Relaxed surfaces of Sc2Co2NiSi (Cmcm)

Miller indices refer to the conventional cell with roughly a = 4.9 Å, b = 8.5 Å, c = 7.8 Å. A slab's termination, or an adsorbate's site, needn't be the most stable one. Unless it was free, the lattice is the bulk crystal's, which may come from another functional.

A (011) slab (16 Co, 8 Ni, 16 Sc and 8 Si atoms), relaxed in RPBE:
48
Lattice="5.0728 0 0 0 11.5902 0 0 0 26.1015" pbc="T T F"
Sc 0 1.599 7.61
Sc 2.536 8.039 8.149
Co 1.271 10.688 8.074
Co 3.802 10.688 8.074
Ni 0 4.282 8.477
Si 0 6.565 8.749
Si 2.536 0.868 8.81
Ni 0 8.9 9.086
Sc 2.536 4.945 9.22
Co 1.223 2.55 9.736
Co 3.85 2.55 9.736
Sc 0 11.564 10.118
Sc 2.536 9.891 10.347
Co 1.331 7.269 10.576
Co 3.742 7.269 10.576
Sc 0 4.728 11.03
Ni 2.536 0.917 11.223
Si 2.536 3.308 11.617
Si 0 9.021 11.577
Ni 2.536 5.679 12.034
Sc 0 1.933 12.228
Co 1.28 10.839 12.587
Co 3.793 10.839 12.587
Sc 2.536 8.271 12.898
Sc 0 6.603 13.203
Co 1.256 4.035 13.515
Co 3.817 4.035 13.515
Sc 2.536 1.351 13.874
Ni 0 9.195 14.067
Si 2.536 5.853 14.524
Si 0 11.566 14.485
Ni 0 2.366 14.879
Sc 2.536 10.146 15.072
Co 1.205 7.605 15.525
Co 3.867 7.605 15.525
Sc 0 4.983 15.754
Sc 2.536 3.31 15.984
Co 1.314 0.734 16.365
Co 3.759 0.734 16.365
Sc 0 9.929 16.882
Ni 2.536 5.974 17.015
Si 0 2.416 17.291
Si 2.536 8.309 17.352
Ni 2.536 10.592 17.625
Co 1.265 4.186 18.027
Co 3.807 4.186 18.027
Sc 0 6.835 17.953
Sc 2.536 1.685 18.491

A (011) slab with N added as an adsorbate (16 Co, 1 N, 8 Ni, 16 Sc and 8 Si atoms), relaxed in RPBE with the first 33 atoms held:
49
Lattice="5.0728 0 0 0 11.5902 0 0 0 26.1015" pbc="T T F"
Sc 0 1.599 6.36
Co 1.271 10.688 6.824
Co 3.802 10.688 6.824
Sc 2.536 8.039 6.899
Ni 0 4.282 7.227
Si 0 6.565 7.499
Si 2.536 0.868 7.56
Ni 0 8.9 7.836
Sc 2.536 4.945 7.97
Co 1.223 2.55 8.486
Co 3.85 2.55 8.486
Sc 0 11.564 8.868
Sc 2.536 9.891 9.097
Co 1.331 7.269 9.326
Co 3.742 7.269 9.326
Sc 0 4.728 9.78
Ni 2.536 0.917 9.973
Si 0 9.021 10.327
Si 2.536 3.308 10.367
Ni 2.536 5.679 10.784
Sc 0 1.933 10.978
Co 1.28 10.839 11.337
Co 3.793 10.839 11.337
Sc 2.536 8.271 11.648
Sc 0 6.603 11.953
Co 1.256 4.035 12.265
Co 3.817 4.035 12.265
Sc 2.536 1.351 12.624
Ni 0 9.195 12.817
Si 0 11.566 13.235
Si 2.536 5.853 13.274
Ni 0 2.366 13.629
Sc 2.536 10.146 13.822
Co 1.21 7.593 14.289
Co 3.862 7.593 14.288
Sc 0 4.998 14.459
Sc 2.536 3.299 14.765
Co 1.318 0.754 15.115
Co 3.754 0.754 15.115
Sc 0 9.931 15.624
Ni 2.536 5.958 15.719
Si 0 2.456 16.03
Si 2.536 8.305 16.105
Ni 2.536 10.579 16.348
Sc 0 6.798 16.717
Co 1.264 4.177 16.943
Co 3.809 4.177 16.942
Sc 2.536 1.566 17.382
N 2.536 3.519 17.964

A (011) slab with N added as an adsorbate (16 Co, 1 N, 8 Ni, 16 Sc and 8 Si atoms), relaxed in RPBE with the first 33 atoms held:
49
Lattice="5.0728 0 0 0 11.5902 0 0 0 26.1015" pbc="T T F"
Sc 0 1.599 6.36
Co 1.271 10.688 6.824
Co 3.802 10.688 6.824
Sc 2.536 8.039 6.899
Ni 0 4.282 7.227
Si 0 6.565 7.499
Si 2.536 0.868 7.56
Ni 0 8.9 7.836
Sc 2.536 4.945 7.97
Co 1.223 2.55 8.486
Co 3.85 2.55 8.486
Sc 0 11.564 8.868
Sc 2.536 9.891 9.097
Co 1.331 7.269 9.326
Co 3.742 7.269 9.326
Sc 0 4.728 9.78
Ni 2.536 0.917 9.973
Si 0 9.021 10.327
Si 2.536 3.308 10.367
Ni 2.536 5.679 10.784
Sc 0 1.933 10.978
Co 1.28 10.839 11.337
Co 3.793 10.839 11.337
Sc 2.536 8.271 11.648
Sc 0 6.603 11.953
Co 1.256 4.035 12.265
Co 3.817 4.035 12.265
Sc 2.536 1.351 12.624
Ni 0 9.195 12.817
Si 0 11.566 13.235
Si 2.536 5.853 13.274
Ni 0 2.366 13.629
Sc 2.536 10.146 13.822
Co 1.213 7.631 14.258
Co 3.859 7.632 14.258
Sc 2.536 3.299 14.712
Sc 0 5.116 14.685
Co 1.32 0.694 15.092
Co 3.754 0.695 15.093
Sc 0 9.989 15.606
Ni 2.537 5.948 15.717
Si 0 2.326 16.042
Si 2.536 8.291 16.094
Ni 2.538 10.562 16.387
Co 1.301 4.001 16.869
Co 3.771 4 16.868
Sc 0.001 7.18 16.896
N 5.072 5.241 17.032
Sc 2.538 1.563 17.269
